Relaxed structures: R-3m MgB9N(10-11) on I-42d SiO2(110)

2 cells of MgB9N(10-11) on 3 of SiO2(110), with [01-1-1] along [001]; the film is strained by +2.9% and −1.8% in the plane and −0.1% along its normal. The learned potential PET-MAD placed the film on the substrate, for up to three pairs of terminations. DFT then relaxed up to 6 Å on each side of the interface, with the rest of the substrate held and the rest of the film rigid, and the same atoms of each slab alone.

The interface (144 B, 16 Mg, 16 N, 66 O and 33 Si atoms), relaxed in r2SCAN+rVV10:
275
Lattice="-5.2997 5.0174 0 -4.4754 -10.0349 0 0 0 50.4" pbc="T T F"
O -3.749 -7.956 7.019
O -4.024 -2.938 7.019
O -4.299 2.079 7.019
Si -7.87 -2.54 7.875
Si -2.845 -2.54 7.875
Si -3.119 2.477 7.875
O -7.005 -6.091 8.154
O -7.28 -1.074 8.154
O -2.255 -1.074 8.154
O -7.041 -3.53 8.841
O -2.016 -3.53 8.841
O -2.291 1.488 8.841
Si -7.246 -5.047 9.364
Si -7.521 -0.03 9.364
Si -2.496 -0.03 9.364
O -8.75 -5.293 9.896
O -3.725 -5.293 9.896
O -4 -0.275 9.896
O -6.236 -5.298 10.592
O -6.51 -0.281 10.592
O -1.485 -0.281 10.592
Si -9.764 -5.018 11.118
Si -4.739 -5.018 11.118
Si -5.013 0 11.118
O -4.287 -8.507 11.606
O -4.562 -3.489 11.606
O -4.837 1.528 11.606
O -4.425 -6.001 12.357
O -4.7 -0.984 12.357
O -4.975 4.034 12.357
Si -4.613 -7.526 12.848
Si -4.888 -2.509 12.848
Si -5.162 2.509 12.848
O -6.125 -7.797 13.339
O -6.4 -2.779 13.339
O -1.375 -2.779 13.339
O -3.613 -7.797 14.084
O -3.888 -2.779 14.084
O -4.162 2.238 14.084
Si -7.4 -2.509 14.575
Si -2.375 -2.509 14.575
Si -2.65 2.509 14.575
O -6.938 -6.001 15.066
O -7.213 -0.984 15.066
O -2.188 -0.984 15.066
O -7.075 -3.492 15.811
O -2.05 -3.492 15.811
O -2.325 1.525 15.811
Si -7.263 -5.017 16.302
Si -2.238 -5.017 16.302
Si -2.513 0 16.302
O -8.775 -5.288 16.793
O -3.75 -5.288 16.793
O -4.025 -0.271 16.793
O -6.263 -5.288 17.539
O -6.537 -0.271 17.539
O -1.512 -0.271 17.539
Si -4.75 -5.017 18.03
Si -5.025 0 18.03
Si 0 0 18.03
O -4.288 -8.51 18.521
O -4.563 -3.492 18.521
O -4.837 1.525 18.521
O -4.425 -6.001 19.266
O -4.7 -0.984 19.266
O -4.975 4.034 19.266
Si -4.613 -7.526 19.757
Si -4.888 -2.509 19.757
Si -5.162 2.509 19.757
O -6.409 -2.841 20.154
O -6.105 -7.884 20.288
O -1.402 -2.564 20.26
O -3.629 -7.917 20.974
O -3.897 -2.722 21.02
O -4.158 2.233 20.987
Si -7.412 -2.572 21.38
Si -2.387 -2.4 21.536
Si -2.645 2.455 21.512
O -7.371 -0.99 21.68
O -6.785 -6.04 21.912
O -2.358 -0.992 22.323
O -6.961 -3.508 22.617
O -1.89 -3.515 22.582
O -2.465 1.551 22.836
Si -7.463 -0.023 22.953
Si -7.107 -5.033 23.122
Si -2.438 0.088 23.545
O -3.674 -5.062 23.556
O -8.523 -5.449 23.738
O -6.375 -0.584 23.977
O -6.063 -5.237 24.394
O -3.826 -0.171 24.409
O -1.062 0.046 24.419
Si -4.553 -4.73 24.842
Si -9.298 -4.722 24.998
O -8.583 -3.21 25.018
Si -5.359 0.132 25.007
O -5.617 1.755 25.046
O -4.543 -3.058 25.481
Mg -6.715 -6.373 26.324
B -8.188 -2.76 26.349
B -3.424 -3.636 26.421
B -5.796 2.251 26.392
N -8.59 -5.439 26.505
B -5.305 -3.881 26.634
N -5.866 -0.496 26.63
B -4.179 -5.09 26.685
B -5.816 -8.45 26.826
B -1.924 0.071 26.796
B -2.931 1.286 26.857
B -6.969 -1.538 27.204
B -3.502 -6.419 27.325
B -6.701 -3.296 27.3
B -2.044 -3.03 27.251
B -1.326 -1.394 27.25
B -4.872 3.514 27.3
B -4.294 -7.987 27.377
B -8.274 -4.199 27.374
Mg -3.918 -0.891 27.395
B -5.949 0.822 27.418
B -4.415 1.82 27.418
B -4.168 -7.075 28.843
B -6.543 -2.349 28.83
B -1.999 -2.091 28.769
B -7.879 -1.16 28.822
B -5.737 3.883 28.829
B -7.308 -3.971 28.858
B -9.115 -3.813 28.88
B -5.07 1.11 28.916
B -6.893 1.196 28.851
B -4.364 2.754 28.902
Mg -4.536 -4.299 29.138
Mg -2.178 1.053 29.175
N -2.54 -4.816 29.488
N -0.317 0.219 29.501
B -5.596 -6.582 29.615
B -3.37 -1.583 29.62
B -7.391 -6.802 29.742
B -6.696 -5.252 29.73
B -5.127 -1.832 29.723
B -8.108 -2.671 29.803
B -4.452 -0.207 29.759
B -5.913 2.377 29.808
B -2.595 -4.815 31.008
B -0.358 0.203 31.008
B -6.302 -7.267 31.063
B -5.599 -5.671 31.077
B -4.064 -2.25 31.063
B -3.361 -0.654 31.077
B -7.35 -5.878 31.221
B -5.112 -0.861 31.221
N -8.168 -2.68 31.333
N -5.93 2.338 31.333
Mg -6.257 -3.384 31.814
Mg -4.019 1.634 31.814
B -5.68 -8.557 31.915
B -4.153 -5.166 31.899
B -3.442 -3.539 31.915
B -1.915 -0.148 31.899
B -3.865 -8.66 31.972
B -8.759 -5.372 32.029
B -1.628 -3.643 31.972
B -8.086 -1.306 31.974
B -6.522 -0.355 32.029
B -5.848 3.711 31.974
B -4.121 -4.208 33.4
B -1.883 0.81 33.4
B -4.793 -8.272 33.456
B -3.714 -5.936 33.458
B -8.727 -4.412 33.531
B -2.555 -3.255 33.456
B -7.199 -1.02 33.514
B -1.477 -0.919 33.458
B -6.49 0.605 33.531
B -4.962 3.998 33.514
Mg -6.626 -6.195 33.618
Mg -4.388 -1.177 33.618
N -4.712 -6.899 34.095
N -2.475 -1.882 34.095
B -5.533 -3.698 34.204
B -3.295 1.319 34.204
B -2.747 -4.765 34.421
B -7.285 -3.902 34.356
B -6.576 -2.308 34.364
B -0.509 0.253 34.421
B -5.047 1.115 34.356
B -4.339 2.71 34.364
B -4.743 -6.921 35.615
B -2.505 -1.904 35.615
B -6.212 -4.357 35.67
B -5.509 -2.76 35.684
B -3.974 0.661 35.67
B -3.271 2.257 35.684
B -7.26 -2.967 35.828
B -5.022 2.05 35.828
N -2.778 -4.786 35.94
N -0.54 0.231 35.94
Mg -8.405 -5.49 36.421
Mg -6.167 -0.473 36.421
B -6.301 -7.273 36.506
B -5.59 -5.646 36.522
B -4.063 -2.255 36.506
B -3.352 -0.629 36.522
B -4.934 -8.431 36.581
B -3.369 -7.479 36.636
B -3.775 -5.75 36.579
B -2.696 -3.413 36.581
B -1.132 -2.462 36.636
B -1.537 -0.732 36.579
B -6.269 -6.314 38.007
B -4.031 -1.297 38.007
B -4.047 -8.144 38.121
B -5.862 -8.043 38.065
B -3.337 -6.519 38.139
B -4.702 -5.361 38.064
B -1.809 -3.127 38.121
B -3.624 -3.026 38.065
B -1.1 -1.502 38.139
B -2.465 -0.344 38.064
Mg -6.535 -3.284 38.225
Mg -4.298 1.733 38.225
N -4.622 -3.988 38.703
N -2.384 1.029 38.703
B -7.68 -5.805 38.812
B -5.442 -0.788 38.812
B -4.894 -6.871 39.028
B -8.724 -4.415 38.971
B -2.656 -1.854 39.028
B -7.194 -0.991 38.963
B -6.486 0.603 38.971
B -4.957 4.026 38.963
B -4.644 -4.024 40.228
B -2.406 0.994 40.228
B -7.64 -4.853 40.263
B -6.104 -1.435 40.27
B -5.402 0.164 40.263
B -3.866 3.582 40.27
B -9.395 -5.099 40.432
B -7.157 -0.082 40.432
N -4.957 -6.887 40.529
N -2.72 -1.87 40.529
Mg -8.31 -2.579 40.907
Mg -6.072 2.438 40.907
B -6.212 -4.349 41.084
B -5.496 -2.734 41.109
B -3.974 0.668 41.084
B -3.259 2.283 41.109
B -5.911 -7.877 41.167
B -4.843 -5.527 41.163
B -3.264 -4.602 41.223
B -3.674 -2.859 41.167
B -2.605 -0.509 41.163
B -1.027 0.416 41.223
B -6.156 -3.414 42.639
B -3.918 1.603 42.639
B -6.831 -7.43 42.688
B -3.956 -5.291 42.744
B -5.814 -5.172 42.682
B -4.594 -2.412 42.688
B -1.718 -0.274 42.744
B -3.577 -0.154 42.682
B -5.452 -8.661 42.752
B -3.214 -3.643 42.752
Mg -8.723 -5.476 42.943
Mg -6.485 -0.458 42.943
N -6.812 -6.081 43.169
N -4.574 -1.064 43.169
B -3.923 -8.171 43.292
B -3.306 -6.69 43.314
B -1.686 -3.154 43.292
B -7.646 -2.912 43.258
B -1.069 -1.673 43.314
B -5.408 2.105 43.258
B -4.766 -3.974 43.417
B -2.528 1.043 43.417

The strained slab of R-3m MgB9N(10-11) alone (144 B, 16 Mg and 16 N atoms), relaxed in r2SCAN+rVV10:
176
Lattice="-5.2997 5.0174 0 -4.4754 -10.0349 0 0 0 30.24" pbc="T T F"
B -4.243 -4.983 6.818
B -8.058 -2.655 6.764
B -2.005 0.034 6.818
B -5.82 2.362 6.764
B -5.838 -8.471 6.852
N -8.258 -5.559 6.888
B -5.174 -3.722 6.871
B -3.6 -3.454 6.852
N -6.02 -0.541 6.888
B -2.936 1.296 6.871
Mg -6.347 -6.172 7.011
Mg -4.109 -1.155 7.011
B -4.311 -8.051 7.352
B -3.524 -6.322 7.356
B -2.073 -3.034 7.352
B -1.286 -1.305 7.356
B -8.212 -4.247 7.458
B -6.659 -3.225 7.479
B -6.97 -1.449 7.467
B -5.975 0.771 7.459
B -4.421 1.791 7.479
B -4.732 3.568 7.467
B -4.239 -7.045 8.894
B -2.001 -2.027 8.895
B -7.346 -3.904 8.999
B -9.159 -3.771 8.962
B -6.614 -2.272 9.025
B -7.975 -1.096 8.966
B -5.109 1.113 9
B -6.921 1.247 8.963
B -4.376 2.746 9.025
B -5.737 3.922 8.966
Mg -4.537 -4.084 9.219
Mg -2.3 0.933 9.219
N -2.578 -4.755 9.602
N -0.341 0.263 9.602
B -5.653 -6.545 9.696
B -3.415 -1.528 9.696
B -6.734 -5.2 9.844
B -4.496 -0.183 9.844
B -7.417 -6.796 9.852
B -8.174 -2.609 9.905
B -5.179 -1.779 9.852
B -5.936 2.41 9.905
B -2.634 -4.772 11.111
B -0.396 0.245 11.111
B -6.34 -7.225 11.165
B -5.637 -5.628 11.18
B -4.103 -2.207 11.165
B -3.4 -0.611 11.18
B -7.388 -5.836 11.324
B -5.151 -0.818 11.324
N -8.206 -2.637 11.436
N -5.968 2.38 11.436
Mg -6.295 -3.341 11.917
Mg -4.058 1.676 11.917
B -5.718 -8.514 12.018
B -4.191 -5.123 12.002
B -3.48 -3.497 12.018
B -1.954 -0.106 12.002
B -3.903 -8.618 12.075
B -2.824 -6.281 12.076
B -8.798 -5.33 12.132
B -1.666 -3.6 12.075
B -0.587 -1.264 12.076
B -6.56 -0.312 12.132
B -4.159 -4.165 13.503
B -1.922 0.852 13.503
B -4.831 -8.23 13.559
B -3.753 -5.894 13.561
B -8.766 -4.37 13.634
B -2.593 -3.212 13.559
B -7.237 -0.977 13.617
B -1.515 -0.876 13.561
B -6.528 0.648 13.634
B -5 4.04 13.617
Mg -6.664 -6.152 13.721
Mg -4.426 -1.135 13.721
N -4.75 -6.857 14.198
N -2.513 -1.839 14.198
B -5.571 -3.656 14.307
B -3.333 1.362 14.307
B -2.785 -4.722 14.524
B -7.323 -3.86 14.459
B -6.615 -2.265 14.467
B -0.547 0.295 14.524
B -5.085 1.158 14.459
B -4.377 2.752 14.467
B -4.781 -6.879 15.718
B -2.543 -1.861 15.718
B -6.25 -4.314 15.773
B -5.547 -2.718 15.787
B -4.012 0.703 15.773
B -3.309 2.3 15.787
B -7.298 -2.925 15.931
B -5.06 2.093 15.931
N -2.816 -4.744 16.043
N -0.579 0.274 16.043
Mg -8.443 -5.448 16.524
Mg -6.205 -0.43 16.524
B -6.339 -7.23 16.609
B -5.628 -5.604 16.625
B -4.101 -2.213 16.609
B -3.39 -0.586 16.625
B -4.972 -8.388 16.684
B -3.408 -7.436 16.739
B -3.813 -5.707 16.682
B -2.734 -3.371 16.684
B -1.17 -2.419 16.739
B -1.575 -0.69 16.682
B -6.307 -6.272 18.11
B -4.069 -1.254 18.11
B -4.085 -8.102 18.224
B -5.9 -8.001 18.168
B -3.376 -6.477 18.242
B -4.74 -5.319 18.166
B -1.847 -3.084 18.224
B -3.662 -2.983 18.168
B -1.138 -1.459 18.242
B -2.503 -0.301 18.166
Mg -6.574 -3.242 18.328
Mg -4.336 1.776 18.328
N -4.66 -3.946 18.805
N -2.422 1.071 18.805
B -7.718 -5.763 18.915
B -5.481 -0.745 18.915
B -4.932 -6.829 19.131
B -8.762 -4.372 19.074
B -2.695 -1.811 19.131
B -7.232 -0.949 19.066
B -6.524 0.645 19.074
B -4.995 4.068 19.066
B -4.682 -3.981 20.331
B -2.445 1.036 20.331
B -7.678 -4.811 20.366
B -6.142 -1.393 20.372
B -5.441 0.207 20.366
B -3.904 3.625 20.372
B -9.433 -5.057 20.534
B -7.196 -0.039 20.534
N -4.995 -6.845 20.632
N -2.758 -1.827 20.632
Mg -8.348 -2.537 21.01
Mg -6.11 2.481 21.01
B -6.25 -4.307 21.186
B -5.534 -2.692 21.212
B -4.012 0.711 21.186
B -3.297 2.326 21.212
B -5.949 -7.834 21.269
B -4.881 -5.484 21.266
B -3.303 -4.559 21.326
B -3.712 -2.817 21.269
B -2.643 -0.467 21.266
B -1.065 0.458 21.326
B -6.194 -3.372 22.742
B -3.956 1.646 22.742
B -6.87 -7.387 22.791
B -3.994 -5.249 22.847
B -5.853 -5.129 22.784
B -4.632 -2.37 22.791
B -1.756 -0.231 22.847
B -3.615 -0.112 22.784
B -5.49 -8.618 22.855
B -3.252 -3.601 22.855
Mg -8.761 -5.433 23.046
Mg -6.523 -0.416 23.046
N -6.85 -6.039 23.272
N -4.612 -1.021 23.272
B -3.961 -8.129 23.395
B -3.345 -6.647 23.417
B -1.724 -3.112 23.395
B -7.684 -2.87 23.36
B -1.107 -1.63 23.417
B -5.446 2.148 23.36
B -4.804 -3.932 23.52
B -2.567 1.086 23.52

The interface (144 B, 16 Mg, 16 N, 66 O and 33 Si atoms), relaxed in r2SCAN+rVV10:
275
Lattice="-5.2997 5.0174 0 -4.4754 -10.0349 0 0 0 50.4" pbc="T T F"
O -3.749 -7.956 6.95
O -4.024 -2.938 6.95
O -4.299 2.079 6.95
Si -7.87 -2.54 7.806
Si -2.845 -2.54 7.806
Si -3.119 2.477 7.806
O -7.005 -6.091 8.085
O -7.28 -1.074 8.085
O -2.255 -1.074 8.085
O -7.041 -3.53 8.773
O -2.016 -3.53 8.773
O -2.291 1.488 8.773
Si -7.246 -5.047 9.295
Si -7.521 -0.03 9.295
Si -2.496 -0.03 9.295
O -8.75 -5.293 9.827
O -3.725 -5.293 9.827
O -4 -0.275 9.827
O -6.236 -5.298 10.523
O -6.51 -0.281 10.523
O -1.485 -0.281 10.523
Si -9.764 -5.018 11.049
Si -4.739 -5.018 11.049
Si -5.013 0 11.049
O -4.287 -8.507 11.537
O -4.562 -3.489 11.537
O -4.837 1.528 11.537
O -4.425 -6.001 12.288
O -4.7 -0.984 12.288
O -4.975 4.034 12.288
Si -4.613 -7.526 12.779
Si -4.888 -2.509 12.779
Si -5.162 2.509 12.779
O -6.125 -7.797 13.27
O -6.4 -2.779 13.27
O -1.375 -2.779 13.27
O -3.613 -7.797 14.015
O -3.888 -2.779 14.015
O -4.162 2.238 14.015
Si -7.4 -2.509 14.506
Si -2.375 -2.509 14.506
Si -2.65 2.509 14.506
O -6.938 -6.001 14.997
O -7.213 -0.984 14.997
O -2.188 -0.984 14.997
O -7.075 -3.492 15.743
O -2.05 -3.492 15.743
O -2.325 1.525 15.743
Si -7.263 -5.017 16.233
Si -2.238 -5.017 16.233
Si -2.513 0 16.233
O -8.775 -5.288 16.724
O -3.75 -5.288 16.724
O -4.025 -0.271 16.724
O -6.263 -5.288 17.47
O -6.537 -0.271 17.47
O -1.512 -0.271 17.47
Si -4.75 -5.017 17.961
Si -5.025 0 17.961
Si 0 0 17.961
O -4.288 -8.51 18.452
O -4.563 -3.492 18.452
O -4.837 1.525 18.452
O -4.425 -6.001 19.197
O -4.7 -0.984 19.197
O -4.975 4.034 19.197
Si -4.613 -7.526 19.688
Si -4.888 -2.509 19.688
Si -5.162 2.509 19.688
O -6.397 -2.894 20.105
O -1.38 -2.851 20.123
O -6.112 -7.668 20.292
O -3.591 -7.813 20.907
O -3.893 -2.74 20.932
O -4.171 2.248 20.936
Si -7.361 -2.544 21.342
Si -2.351 -2.584 21.387
Si -2.686 2.484 21.525
O -7.03 -1.023 21.743
O -1.993 -1.093 21.884
O -7.147 -6.096 22.256
O -2.096 -3.616 22.584
O -7.042 -3.491 22.609
O -2.344 1.374 22.633
Si -7.358 -0.133 23.057
Si -2.242 -0.146 23.161
Si -7.109 -4.908 23.337
O -3.442 -5.783 23.638
O -3.625 -0.616 23.836
O -6.158 -0.255 24.13
O -1.015 -0.317 24.21
O -5.898 -5.094 24.396
O -8.357 -4.871 24.429
Si -4.28 -5.095 24.886
Si -4.754 -0.261 24.929
Si -4.54 -9.306 25.033
O -5.512 -7.98 25.07
O -3.629 -3.664 25.073
O -4.37 1.378 25.409
Mg -7.144 -5.543 26.244
B -5.6 -7.495 26.484
B -4.716 -5.93 26.678
Mg -2.78 -3.159 26.687
B -4.792 -1.219 26.714
B -3.495 1.345 26.708
B -5.29 1.583 26.67
B -3.065 -6.252 26.784
B -8.105 -2.983 26.767
B -3.279 -0.468 26.847
B -6.05 -0.039 26.817
B -4.167 -8.898 26.946
N -7.007 -7.617 27.13
N -7.413 -0.199 27.269
B -5.302 -4.501 27.405
B -6.671 -3.497 27.408
B -5.812 3.012 27.361
B -5.16 -2.717 27.498
B -1.899 -0.987 27.527
B -4.187 -7.304 27.619
B -0.328 -0.286 27.561
B -4.553 0.387 27.698
B -6.992 -7.572 28.713
B -6.285 -4.55 28.844
B -4.724 -3.752 28.831
B -1.446 -2.091 28.843
B -7.423 -0.074 28.801
B -5.186 3.671 28.852
B -6.197 -2.793 28.959
B -1.302 -0.308 29.014
N -4.129 -7.213 29.13
N -4.532 0.348 29.166
Mg -8.622 -4.134 29.438
B -6.731 -6.033 29.643
Mg -3.759 -1.581 29.558
B -5.505 -7.346 29.734
B -3.228 -6.148 29.75
B -3.441 -4.335 29.703
B -1.858 -3.541 29.665
B -3.839 3.189 29.676
B -6.768 -1.423 29.791
B -5.916 0.178 29.763
B -1.874 1.095 29.781
B -3.615 1.406 29.75
B -5.923 -6.425 31.224
B -7.671 -6.113 31.166
B -3.649 -5.221 31.222
B -2.784 -3.604 31.166
B -6.335 1.101 31.224
B -4.062 2.306 31.222
B -5.723 -8.231 31.28
B -7.719 -1.503 31.298
B -6.135 -0.705 31.28
B -2.831 1.006 31.298
Mg -5.824 -3.504 31.384
Mg -0.936 -0.995 31.384
N -5.016 -5.376 31.861
N -5.428 2.151 31.861
B -8.257 -4.732 31.97
B -3.369 -2.223 31.97
B -4.402 -8.783 32.13
B -8.149 -2.971 32.122
B -4.815 -1.257 32.13
B -3.261 -0.462 32.122
B -7.04 -7.455 32.187
B -7.452 0.071 32.187
B -4.996 -5.344 33.381
B -7.637 -4.017 33.436
B -2.749 -1.509 33.436
B -5.408 2.182 33.381
B -9.192 -4.807 33.45
B -4.305 -2.298 33.45
B -3.781 -8.065 33.594
B -4.194 -0.538 33.594
N -7.02 -7.423 33.706
N -7.432 0.104 33.706
Mg -6.625 -1.766 34.187
Mg -1.737 0.743 34.187
B -6.112 -6.375 34.345
B -3.499 -5.071 34.347
B -6.315 -4.568 34.288
B -4.73 -3.769 34.272
B -1.427 -2.06 34.288
B -6.525 1.152 34.345
B -3.911 2.455 34.347
B -5.142 3.757 34.272
B -4.364 -6.685 34.403
B -4.776 0.841 34.403
B -6.551 -5.47 35.83
B -3.937 -4.165 35.831
B -5.685 -3.854 35.773
B -1.663 -2.961 35.83
B -0.797 -1.345 35.773
B -4.349 3.361 35.831
B -5.32 -6.769 35.905
B -3.736 -5.972 35.887
B -5.732 0.757 35.905
B -4.149 1.554 35.887
Mg -8.725 -3.753 35.991
Mg -3.838 -1.244 35.991
N -7.917 -5.625 36.469
N -3.03 -3.116 36.469
B -6.271 -2.472 36.578
B -1.383 0.037 36.578
B -5.751 -8.238 36.729
B -7.716 -1.506 36.738
B -6.163 -0.712 36.729
B -2.829 1.003 36.738
B -5.054 -5.196 36.794
B -5.466 2.33 36.794
B -5.239 -9.284 38.043
B -7.897 -5.593 37.989
B -3.009 -3.085 37.989
B -5.651 -1.758 38.043
B -7.206 -2.547 38.058
B -2.318 -0.039 38.058
B -7.095 -0.788 38.201
B -2.208 1.721 38.201
N -5.034 -5.163 38.314
N -5.446 2.363 38.314
Mg -4.226 -7.033 38.795
Mg -4.638 0.493 38.795
B -9.216 -4.818 38.896
B -7.631 -4.019 38.879
B -4.329 -2.309 38.896
B -2.744 -1.51 38.879
B -7.265 -6.934 39.01
B -6.4 -5.32 38.954
B -2.378 -4.426 39.01
B -4.126 -4.115 38.953
B -1.513 -2.812 38.954
B -4.538 3.411 38.953
B -6.829 -4.411 40.399
B -8.592 -4.095 40.374
B -4.548 -3.212 40.403
B -1.942 -1.902 40.399
B -3.704 -1.586 40.374
B -4.96 4.315 40.403
B -6.614 -6.215 40.495
B -3.302 -4.513 40.524
B -1.727 -3.706 40.495
B -3.714 3.013 40.524
Mg -6.697 -1.471 40.657
Mg -1.809 1.038 40.657
N -5.916 -3.37 40.981
N -1.028 -0.861 40.981
B -3.887 -7.743 41.195
B -4.299 -0.216 41.195
B -5.291 -6.744 41.348
B -3.735 -5.986 41.346
B -5.703 0.783 41.348
B -4.147 1.54 41.346
B -7.942 -5.429 41.391
B -3.054 -2.92 41.391
B -5.892 -3.284 42.477
B -1.004 -0.775 42.477
B -4.835 -7.792 42.688
B -3.287 -7.067 42.706
B -5.247 -0.266 42.688
B -3.699 0.459 42.706
B -4.661 -6.065 42.856
N -7.911 -5.324 42.926
N -3.024 -2.815 42.926
B -5.074 1.461 42.856
Mg -2.394 -4.875 43.237
Mg -2.806 2.651 43.237
B -5.695 -1.754 43.347
B -0.808 0.755 43.347
B -6.919 -4.312 43.402
B -4.436 -3.042 43.42
B -7.167 -2.522 43.383
B -2.032 -1.804 43.402
B -2.279 -0.013 43.383
B -4.849 4.485 43.42
B -5.199 -4.595 43.462
B -5.612 2.931 43.462

The strained slab of R-3m MgB9N(10-11) alone (144 B, 16 Mg and 16 N atoms), relaxed in r2SCAN+rVV10:
176
Lattice="-5.2997 5.0174 0 -4.4754 -10.0349 0 0 0 30.24" pbc="T T F"
B -4.886 -6.012 6.647
B -5.298 1.514 6.647
B -4.446 -8.849 6.742
B -5.613 -7.538 6.716
B -4.859 -1.323 6.742
B -6.025 -0.012 6.715
B -3.244 -6.034 6.867
Mg -7.698 -5.66 6.893
B -8.251 -3.27 6.866
Mg -2.81 -3.152 6.892
B -3.363 -0.763 6.866
B -3.657 1.494 6.867
N -7.465 -0.148 7.241
N -2.578 2.361 7.241
B -5.384 -4.553 7.367
B -5.796 2.973 7.367
B -5.282 -2.792 7.494
B -0.395 -0.284 7.494
B -6.805 -3.546 7.555
B -1.917 -1.037 7.555
B -4.116 -7.321 7.679
B -4.528 0.205 7.679
B -6.978 -7.643 8.81
B -4.743 -3.844 8.842
B -7.39 -0.117 8.81
B -5.155 3.683 8.843
B -6.314 -4.62 8.869
B -1.426 -2.111 8.869
B -6.146 -2.842 9.03
B -1.259 -0.333 9.03
N -4.106 -7.217 9.187
N -4.518 0.309 9.186
Mg -8.661 -4.124 9.571
Mg -3.773 -1.615 9.571
B -6.722 -6.076 9.689
B -3.419 -4.372 9.708
B -1.834 -3.568 9.689
B -3.831 3.154 9.708
B -5.477 -7.367 9.776
B -3.19 -6.175 9.791
B -6.736 -1.455 9.824
B -5.889 0.159 9.776
B -1.848 1.053 9.824
B -3.602 1.351 9.791
B -7.652 -6.141 11.198
B -2.765 -3.632 11.198
B -5.704 -8.259 11.312
B -5.904 -6.453 11.256
B -3.631 -5.248 11.255
B -7.7 -1.53 11.33
B -6.116 -0.733 11.312
B -2.812 0.978 11.33
B -6.316 1.074 11.256
B -4.043 2.278 11.255
Mg -5.805 -3.532 11.416
Mg -0.918 -1.023 11.416
N -4.997 -5.404 11.894
N -5.41 2.123 11.894
B -8.238 -4.759 12.003
B -3.351 -2.251 12.003
B -4.384 -8.811 12.163
B -7.021 -7.483 12.219
B -8.13 -2.999 12.154
B -4.796 -1.285 12.163
B -3.243 -0.49 12.154
B -7.433 0.043 12.219
B -4.977 -5.372 13.414
B -5.389 2.154 13.414
B -9.174 -4.835 13.483
B -7.618 -4.045 13.469
B -4.286 -2.326 13.483
B -2.731 -1.537 13.469
B -3.763 -8.092 13.627
B -4.175 -0.566 13.627
N -7.001 -7.45 13.739
N -7.413 0.076 13.739
Mg -6.606 -1.794 14.22
Mg -1.718 0.715 14.22
B -6.297 -4.596 14.321
B -4.711 -3.797 14.305
B -1.409 -2.087 14.321
B -5.124 3.729 14.305
B -4.345 -6.713 14.435
B -6.094 -6.402 14.378
B -3.48 -5.099 14.38
B -4.757 0.813 14.435
B -6.506 1.124 14.378
B -3.893 2.427 14.38
B -5.666 -3.881 15.806
B -0.779 -1.373 15.806
B -5.302 -6.797 15.938
B -3.718 -6 15.92
B -6.532 -5.498 15.862
B -3.918 -4.193 15.864
B -1.645 -2.989 15.862
B -5.714 0.729 15.938
B -4.13 1.526 15.92
B -4.33 3.333 15.864
Mg -8.707 -3.781 16.024
Mg -3.819 -1.272 16.024
N -7.899 -5.653 16.501
N -3.011 -3.144 16.501
B -6.252 -2.5 16.61
B -1.365 0.009 16.61
B -5.732 -8.266 16.762
B -5.035 -5.224 16.827
B -7.698 -1.534 16.77
B -6.144 -0.74 16.762
B -2.81 0.975 16.77
B -5.447 2.303 16.827
B -7.878 -5.621 18.021
B -2.991 -3.112 18.021
B -5.22 -9.312 18.076
B -7.188 -2.575 18.09
B -5.632 -1.786 18.076
B -2.3 -0.067 18.09
B -7.076 -0.815 18.234
B -2.189 1.693 18.234
N -5.015 -5.191 18.346
N -5.427 2.335 18.346
Mg -4.208 -7.061 18.827
Mg -4.62 0.466 18.827
B -9.198 -4.845 18.928
B -7.613 -4.046 18.912
B -4.31 -2.337 18.928
B -2.725 -1.538 18.912
B -7.246 -6.962 19.042
B -6.382 -5.348 18.987
B -2.359 -4.453 19.042
B -4.108 -4.143 18.985
B -1.494 -2.84 18.987
B -4.52 3.383 18.985
B -6.811 -4.439 20.432
B -8.573 -4.122 20.407
B -4.529 -3.239 20.436
B -1.923 -1.93 20.432
B -3.686 -1.614 20.407
B -4.941 4.287 20.436
B -6.596 -6.243 20.527
B -1.708 -3.734 20.527
B -3.284 -4.541 20.556
B -3.696 2.985 20.556
Mg -6.678 -1.499 20.69
Mg -1.791 1.01 20.69
N -5.897 -3.398 21.014
N -1.01 -0.889 21.014
B -3.868 -7.77 21.228
B -4.28 -0.244 21.228
B -5.273 -6.771 21.381
B -3.716 -6.014 21.378
B -7.923 -5.457 21.424
B -3.036 -2.948 21.424
B -5.685 0.755 21.381
B -4.129 1.512 21.378
B -5.873 -3.311 22.51
B -0.986 -0.803 22.51
B -4.816 -7.82 22.721
B -3.268 -7.095 22.738
B -5.228 -0.294 22.721
B -3.68 0.431 22.738
B -4.643 -6.093 22.889
B -5.055 1.433 22.889
N -7.893 -5.352 22.958
N -3.005 -2.843 22.958
Mg -2.375 -4.903 23.27
Mg -2.788 2.623 23.27
B -6.901 -4.34 23.434
B -7.148 -2.55 23.416
B -5.677 -1.782 23.379
B -2.013 -1.831 23.434
B -2.261 -0.041 23.416
B -0.789 0.727 23.379
B -5.181 -4.623 23.495
B -4.418 -3.069 23.453
B -5.593 2.903 23.495
B -4.83 4.457 23.453
